Relaxed structures from a DFT study of a Si dangling bond (backed by two O and one Si) near the interface of SiO2 on Si(001) (model 2)

They can include metastable forms and reference structures, such as a clean host or a free molecule. Learned potentials proposed many of the starting structures, and made any amorphous part.

A reaction's end (H6O84Si167), relaxed in HSE06:
257
Lattice="12.1738 0 0 0 12.1738 0 0.0833 -0.0539 29.9199" pbc="T T T"
H 12.104 8.156 0.07
Si 9.053 6.939 0.233
Si 7.037 10.741 0.55
Si 4.106 5.25 0.682
O 7.839 7.919 0.691
Si 0.932 0.406 0.843
O 8.601 5.565 0.952
Si 10.055 3.007 1.12
O 3.886 6.798 1.086
Si 11.149 7.747 1.112
H 3.528 1.226 1.166
Si 4.916 1.752 1.246
Si 0.013 4.098 1.24
O 2.046 11.429 1.17
Si 10.915 11.638 1.293
O 2.985 9.1 1.903
Si 7.313 8.842 1.958
Si 6.156 0.045 2.226
Si 1.13 2.338 2.31
Si 8.735 4.59 2.259
Si 4.742 3.758 2.38
Si 3.543 7.654 2.432
Si 9.923 1.147 2.505
Si 12.047 6.068 2.484
Si 10.994 9.647 2.487
Si 2.515 10.563 2.472
Si 5.587 8.01 3.523
Si 6.736 4.274 3.551
Si 9.028 9.191 3.634
Si 4.358 11.496 3.625
Si 7.93 0.661 3.651
Si 2.958 3.007 3.685
Si 1.793 6.68 3.713
Si 10.271 5.462 3.84
Si 0.637 10.222 3.842
Si 11.649 1.818 3.889
Si 6.128 6.131 4.904
Si 3.679 1.166 4.978
Si 7.305 2.48 5
Si 4.939 9.719 5.03
Si 8.491 10.996 5.029
Si 2.39 4.841 5.054
Si 9.634 7.356 5.055
Si 0.047 12.108 5.136
Si 10.97 3.659 5.169
Si 1.222 8.431 5.179
Si 4.288 5.485 6.309
Si 1.894 0.568 6.418
Si 5.483 1.834 6.354
Si 9.108 3.038 6.43
Si 7.852 6.709 6.41
Si 11.498 7.893 6.437
Si 3.102 9.098 6.41
Si 6.704 10.366 6.414
Si 10.334 11.544 6.408
Si 0.616 4.277 6.489
Si 6.092 0.019 7.741
Si 4.878 3.666 7.714
Si 3.678 7.275 7.747
Si 9.735 1.199 7.76
Si 1.249 2.404 7.768
Si 8.496 4.879 7.764
Si 12.14 6.096 7.817
Si 7.276 8.536 7.771
Si 10.935 9.733 7.783
Si 2.481 10.926 7.774
Si 7.918 0.592 9.108
Si 11.58 1.788 9.109
Si 3.064 3.047 9.11
Si 6.683 4.258 9.12
Si 10.315 5.472 9.149
Si 1.829 6.722 9.118
Si 5.461 7.924 9.13
Si 9.105 9.126 9.123
Si 0.619 10.339 9.11
Si 4.288 11.581 9.117
Si 10.941 3.611 10.45
Si 3.663 1.214 10.483
Si 7.284 2.399 10.457
Si 2.44 4.882 10.45
Si 6.096 6.107 10.47
Si 9.722 7.324 10.486
Si 1.222 8.542 10.5
Si 4.865 9.766 10.483
Si 8.521 10.953 10.483
Si 12.188 12.144 10.496
Si 9.115 2.975 11.794
Si 0.596 4.26 11.774
Si 4.271 5.494 11.807
Si 7.904 6.74 11.845
Si 11.54 7.949 11.845
Si 6.689 10.381 11.83
Si 1.848 0.578 11.855
Si 5.48 1.801 11.855
Si 3.039 9.196 11.855
Si 10.36 11.512 11.855
Si 1.239 2.451 13.12
Si 8.496 4.832 13.078
Si 12.123 6.079 13.116
Si 3.692 7.349 13.13
Si 9.706 1.149 13.181
Si 4.903 3.669 13.16
Si 7.34 8.613 13.203
Si 6.023 12.138 13.248
Si 10.972 9.731 13.31
Si 2.417 10.96 13.323
Si 11.588 1.798 14.426
Si 10.271 5.43 14.445
Si 1.801 6.754 14.359
Si 3.073 3.054 14.47
Si 6.739 4.275 14.516
Si 5.511 7.985 14.505
Si 7.873 0.532 14.562
Si 9.118 9.189 14.681
Si 0.594 10.358 14.746
Si 4.245 11.51 14.72
Si 2.545 4.998 15.664
Si 7.394 2.439 15.831
Si 10.963 3.597 15.757
Si 6.361 6.221 15.791
Si 9.397 7.129 15.828
Si 3.65 1.296 15.921
Si 12.137 0.151 15.995
Si 1.169 8.365 15.955
Si 4.859 9.608 16.099
Si 8.442 11.001 16.123
O 7.886 6.637 16.403
Si 0.607 4.493 16.91
Si 4.23 6.055 16.995
Si 11.489 7.298 17.078
Si 10.084 0.247 17.22
Si 5.541 1.997 17.16
Si 9.345 2.59 17.166
Si 1.781 0.935 17.309
Si 3.224 8.236 17.27
Si 6.748 9.945 17.521
O 12.1 5.856 17.55
O 5.307 3.374 17.994
H 2.147 11.991 18.213
O 5.94 0.887 18.259
Si 1.458 3.022 18.474
O 11.34 8.057 18.513
O 9.127 3.376 18.624
Si 4.267 4.418 18.655
O 3.007 8.471 18.893
O 2.893 3.619 18.987
Si 5.989 11.614 18.964
O 9.851 10.104 19.216
Si 10.444 11.619 19.386
O 6.317 7.103 19.591
O 8.912 7.773 19.604
Si 10.348 8.645 19.596
O 4.511 11.344 19.596
H 8.898 6.816 19.733
Si 7.042 8.601 19.731
O 0.488 2.964 19.772
O 12.01 11.624 19.86
O 4.883 4.911 20.068
Si 8.909 3.205 20.222
O 7.026 11.73 20.212
O 7.887 2 20.5
Si 2.969 8.288 20.501
O 9.604 0.065 20.62
Si 5.386 6.312 20.678
O 2.297 -0.028 20.757
O 10.323 2.886 20.922
Si 3.641 11.244 20.944
Si 8.079 0.473 20.997
O 8.275 4.52 20.958
O 4.09 7.228 21.013
O 1.492 7.837 20.98
O 11.094 8.685 20.999
Si 11.906 2.752 21.169
O 3.249 9.705 21.2
Si 0.729 12.072 21.151
O 0.17 1.301 21.717
Si 0.095 7.886 21.779
O 11.704 6.377 21.854
O 6.294 5.914 21.968
O 4.509 11.718 22.211
O 0.117 3.84 22.283
Si 7.369 4.748 22.313
O 0.637 10.981 22.311
H 7.898 0.339 22.443
O 6.664 3.355 22.751
Si 12.014 5.26 22.971
O 0.181 8.625 23.221
O 8.283 5.203 23.573
Si 0.069 10.205 23.587
O 4.997 1.548 23.733
O 1.16 5.756 23.729
Si 4.605 -0.01 23.751
O 10.723 10.709 23.819
Si 6.138 2.611 24.093
O 10.831 5.264 24.051
O 3.17 11.92 24.451
Si 9.432 4.769 24.636
O 5.727 11.361 24.575
O 9.544 3.157 24.755
O 8.216 10.619 24.787
O 7.335 1.831 24.867
O 0.985 10.514 24.886
O 5.49 3.734 25.04
O 3.245 5.216 25.022
O 5.62 6.339 24.961
O 6.336 8.858 24.967
Si 9.732 11.075 25.044
O 9.671 0.518 25.236
Si 1.663 5.392 25.206
Si 6.729 10.376 25.344
Si 8.842 1.891 25.466
Si 4.755 5.081 25.49
Si 2.404 10.989 25.515
O 0.989 3.971 25.635
Si 6.048 7.584 25.894
O 3.315 9.713 25.906
O 9.19 5.449 26.086
O 1.282 6.612 26.203
O 10.307 10.172 26.252
O 2.92 2.454 26.576
O 7.37 7.226 26.749
O 0.459 1.555 26.848
Si 1.388 2.905 26.794
O 4.846 7.89 26.926
O 2.158 11.763 26.906
O 8.789 2.202 27.045
O 6.65 10.55 26.97
O 4.749 5.127 27.104
H 3.628 2.625 27.203
Si 8.272 6.009 27.297
Si 3.734 8.985 27.297
O 12.025 8.498 27.507
Si 1.093 7.423 27.595
Si 11.135 9.869 27.592
Si 0.907 0.227 27.695
O 7.307 4.793 27.781
O 2.428 8.283 27.935
O 12.017 11.201 27.862
O 5.428 2.899 28.103
O 1.158 3.688 28.171
Si 5.771 4.489 28.162
O 5.484 0.277 28.294
O 4.432 10.023 28.336
Si 5.834 10.856 28.364
O 9.302 0.147 28.535
O 9.14 6.577 28.545
Si 8.878 1.707 28.563
O 0.913 6.273 28.737
O 10.021 9.784 28.787
Si 5.855 1.655 29.063
O 1.266 0.732 29.192
O 7.449 1.789 29.303
Si 1.302 4.79 29.32
O 9.856 2.649 29.433
O 5.472 5.12 29.607
Si 9.406 11.085 29.614
O 2.863 4.738 29.794
